Relaxed structures: R-3m KYS2(10-14) on P63/mmc WSe2(0001)

3 cells of KYS2(10-14) on 11 of WSe2(0001), with [20-2-1] along [5-4-10]; the film is strained by +2.7% and −3.2% in the plane and +0.2% along its normal. The learned potential PET-MAD placed the film on the substrate, for up to three pairs of terminations. DFT then relaxed up to 6 Å on each side of the interface, with the rest of the substrate held and the rest of the film rigid, and the same atoms of each slab alone.

The interface (21 K, 42 S, 88 Se, 44 W and 21 Y atoms), relaxed in r2SCAN+rVV10:
216
Lattice="-1.6497 8.5719 0 -11.5476 -2.8573 0 0 0 57.6" pbc="T T F"
Se -9.892 -1.912 6.66
Se -11.541 0.946 6.66
Se -8.242 0.946 6.66
Se -4.943 0.946 6.66
Se -1.643 0.946 6.66
Se -9.892 3.803 6.66
Se -6.592 3.803 6.66
Se -3.293 3.803 6.66
Se -8.242 6.66 6.66
Se -4.943 6.66 6.66
Se -1.643 6.66 6.66
W -11.544 -0.959 8.324
W -8.245 -0.959 8.324
W -4.945 -0.959 8.324
W -9.894 1.898 8.324
W -6.595 1.898 8.324
W -3.296 1.898 8.324
W -11.544 4.755 8.324
W -8.245 4.755 8.324
W -4.945 4.755 8.324
W -1.646 4.755 8.324
W -3.296 7.613 8.324
Se -9.894 -1.912 9.984
Se -11.544 0.945 9.984
Se -8.245 0.945 9.984
Se -4.945 0.945 9.984
Se -1.646 0.945 9.984
Se -9.894 3.803 9.984
Se -6.595 3.802 9.984
Se -3.296 3.802 9.984
Se -8.245 6.66 9.984
Se -4.945 6.66 9.984
Se -1.646 6.66 9.984
Se -11.548 -0.952 13.3
Se -8.248 -0.952 13.3
Se -4.949 -0.952 13.3
Se -9.898 1.905 13.3
Se -6.599 1.905 13.3
Se -3.299 1.905 13.3
Se -11.548 4.762 13.3
Se -8.248 4.762 13.3
Se -4.949 4.762 13.3
Se -1.65 4.762 13.3
Se -3.299 7.619 13.3
W -9.898 -1.905 14.966
W -11.548 0.952 14.966
W -8.248 0.952 14.966
W -4.949 0.952 14.966
W -1.65 0.952 14.966
W -9.898 3.81 14.966
W -6.599 3.81 14.966
W -3.299 3.81 14.966
W -8.248 6.667 14.966
W -4.949 6.667 14.966
W -1.65 6.667 14.966
Se -11.548 -0.952 16.633
Se -8.248 -0.952 16.633
Se -4.949 -0.952 16.633
Se -9.898 1.905 16.633
Se -6.599 1.905 16.633
Se -3.299 1.905 16.633
Se -11.548 4.762 16.633
Se -8.248 4.762 16.633
Se -4.949 4.762 16.633
Se -1.65 4.762 16.633
Se -3.299 7.619 16.633
Se -9.898 -1.905 19.842
Se -11.548 0.952 19.842
Se -8.248 0.952 19.842
Se -4.949 0.952 19.842
Se -1.65 0.952 19.842
Se -9.898 3.81 19.842
Se -6.599 3.81 19.842
Se -3.299 3.81 19.842
Se -8.248 6.667 19.842
Se -4.949 6.667 19.842
Se -1.65 6.667 19.842
W -11.548 -0.952 21.508
W -8.248 -0.952 21.508
W -4.949 -0.952 21.508
W -9.898 1.905 21.508
W -6.599 1.905 21.508
W -3.299 1.905 21.508
W -11.548 4.762 21.508
W -8.248 4.762 21.508
W -4.949 4.762 21.508
W -1.65 4.762 21.508
W -3.299 7.619 21.508
Se -9.898 -1.905 23.174
Se -11.548 0.952 23.174
Se -8.248 0.952 23.174
Se -4.949 0.952 23.174
Se -1.65 0.952 23.174
Se -9.898 3.81 23.174
Se -6.599 3.81 23.174
Se -3.299 3.81 23.174
Se -8.248 6.667 23.174
Se -4.949 6.667 23.174
Se -1.65 6.667 23.174
Se -11.561 -0.937 26.441
Se -8.256 -0.938 26.426
Se -4.949 -0.931 26.44
Se -9.907 1.918 26.423
Se -6.596 1.925 26.438
Se -11.554 4.78 26.427
Se -8.248 4.786 26.428
Se -4.954 4.786 26.448
Se -1.666 4.776 26.44
Se -3.305 7.642 26.447
Se -3.302 1.926 26.457
W -9.903 -1.889 28.099
W -11.556 0.974 28.099
W -8.257 0.967 28.088
W -4.954 0.966 28.112
W -1.651 0.968 28.121
W -9.899 3.826 28.084
W -6.61 3.833 28.104
W -3.312 3.834 28.121
W -8.257 6.689 28.1
W -4.956 6.691 28.115
W -1.649 6.681 28.1
Se -11.54 -0.926 29.771
Se -8.258 -0.933 29.761
Se -4.963 -0.94 29.78
Se -9.9 1.925 29.755
Se -6.617 1.923 29.762
Se -3.308 1.925 29.785
Se -11.535 4.775 29.759
Se -8.263 4.787 29.764
Se -4.974 4.79 29.784
Se -1.654 4.782 29.778
Se -3.288 7.627 29.778
K -9.217 0.413 32.936
K -5.358 1.361 32.943
K -1.526 2.318 32.942
S -10.751 -2.567 33
S -6.884 -1.634 32.981
S -3.059 -0.679 32.999
S -11.568 2.408 33.286
S -7.719 3.344 33.29
S -3.853 4.301 33.306
Y -10.067 4.746 33.312
Y -6.209 5.679 33.312
Y -2.371 6.652 33.319
Y -11.553 2.273 36.045
Y -7.705 3.223 36.046
S -10.051 4.624 35.958
S -6.203 5.571 35.96
S -2.352 6.53 35.964
K -10.728 -1.949 36.065
K -6.876 -0.996 36.053
K -3.027 -0.041 36.062
Y -3.854 4.177 36.052
S -9.218 0.928 36.214
S -5.368 1.88 36.216
S -1.517 2.835 36.217
S -11.559 2.29 38.819
S -7.71 3.243 38.819
S -3.86 4.195 38.819
Y -9.229 0.918 38.999
Y -5.38 1.87 38.999
Y -1.531 2.823 38.999
K -10.053 5.204 38.999
K -6.204 6.156 38.999
K -2.355 7.109 38.999
S -10.748 -1.407 39.179
S -6.899 -0.455 39.179
S -3.05 0.498 39.179
S -9.275 0.901 41.764
S -5.426 1.854 41.764
S -1.577 2.806 41.764
Y -10.795 -1.424 41.944
Y -6.946 -0.472 41.944
Y -3.096 0.481 41.944
K -11.619 2.862 41.944
K -7.77 3.815 41.944
K -3.921 4.767 41.944
S -10.114 5.776 42.124
S -6.265 6.728 42.124
S -2.416 7.681 42.124
S -10.841 -1.44 44.71
S -6.992 -0.488 44.71
S -3.142 0.464 44.71
K -9.335 1.473 44.889
K -5.486 2.426 44.889
K -1.637 3.378 44.889
Y -10.161 5.759 44.89
Y -6.312 6.711 44.89
Y -2.462 7.664 44.89
S -11.68 3.434 45.069
S -7.83 4.386 45.069
S -3.981 5.339 45.069
S -10.17 5.744 47.672
S -6.321 6.696 47.672
S -2.472 7.649 47.672
K -10.852 -0.901 47.845
K -7.003 0.052 47.845
K -3.153 1.004 47.845
Y -11.686 3.448 47.847
Y -7.837 4.401 47.847
Y -3.987 5.353 47.847
S -9.337 2.044 47.913
S -5.488 2.997 47.913
S -1.639 3.949 47.913
Y -9.328 1.913 50.56
Y -5.479 2.866 50.56
S -11.67 3.319 50.601
Y -1.629 3.818 50.56
S -7.821 4.271 50.601
S -3.972 5.224 50.601
S -10.854 -0.273 50.944
S -7.004 0.679 50.944
S -3.155 1.632 50.944
K -10.158 6.288 50.941
K -6.309 7.241 50.941
K -2.46 8.193 50.941

The strained slab of R-3m KYS2(10-14) alone (21 K, 42 S and 21 Y atoms), relaxed in r2SCAN+rVV10:
84
Lattice="-1.6497 8.5719 0 -11.5476 -2.8573 0 0 0 32" pbc="T T F"
S -10.74 -2.574 7.002
S -6.891 -1.621 7.002
S -3.042 -0.669 7.002
K -9.227 0.403 6.997
K -5.378 1.355 6.997
K -1.529 2.308 6.997
S -11.57 2.413 7.343
S -7.721 3.365 7.343
S -3.872 4.318 7.343
Y -10.066 4.763 7.391
Y -6.217 5.716 7.391
Y -2.368 6.668 7.391
S -10.057 4.637 10.029
S -6.208 5.589 10.029
S -2.358 6.541 10.029
K -10.736 -1.937 10.103
K -6.887 -0.985 10.103
K -3.038 -0.032 10.103
Y -11.559 2.281 10.102
Y -7.709 3.233 10.102
Y -3.86 4.186 10.102
S -9.223 0.939 10.268
S -5.374 1.892 10.268
S -1.525 2.844 10.268
S -11.564 2.299 12.875
S -7.715 3.251 12.875
S -3.865 4.204 12.875
Y -9.234 0.926 13.055
Y -5.385 1.879 13.055
Y -1.536 2.831 13.055
K -10.059 5.212 13.054
K -6.21 6.165 13.054
K -2.36 7.117 13.054
S -10.753 -1.399 13.235
S -6.904 -0.446 13.235
S -3.055 0.506 13.235
S -9.28 0.91 15.82
S -5.431 1.862 15.82
S -1.582 2.815 15.82
Y -10.8 -1.415 16
Y -6.951 -0.463 16
Y -3.102 0.489 16
K -11.624 2.871 16
K -7.775 3.823 16
K -3.926 4.776 16
S -10.119 5.784 16.18
S -6.27 6.737 16.18
S -2.421 7.689 16.18
S -10.846 -1.432 18.765
S -6.997 -0.479 18.765
S -3.147 0.473 18.765
K -9.341 1.482 18.945
K -5.492 2.434 18.945
K -1.642 3.386 18.945
Y -10.166 5.767 18.945
Y -6.317 6.72 18.945
Y -2.468 7.672 18.945
S -11.685 3.443 19.125
S -7.836 4.395 19.125
S -3.986 5.348 19.125
S -10.175 5.752 21.727
S -6.326 6.705 21.727
S -2.477 7.657 21.727
K -10.857 -0.892 21.901
K -7.008 0.06 21.901
K -3.159 1.013 21.901
Y -11.691 3.457 21.902
Y -7.842 4.409 21.902
Y -3.993 5.362 21.902
S -9.342 2.052 21.968
S -5.493 3.005 21.968
S -1.644 3.957 21.968
Y -9.333 1.922 24.616
Y -5.484 2.874 24.616
Y -1.635 3.827 24.616
S -11.675 3.328 24.657
S -7.826 4.28 24.657
S -3.977 5.232 24.657
S -10.859 -0.265 25
S -7.01 0.688 25
S -3.16 1.64 25
K -10.164 6.297 24.996
K -6.314 7.249 24.996
K -2.465 8.202 24.996
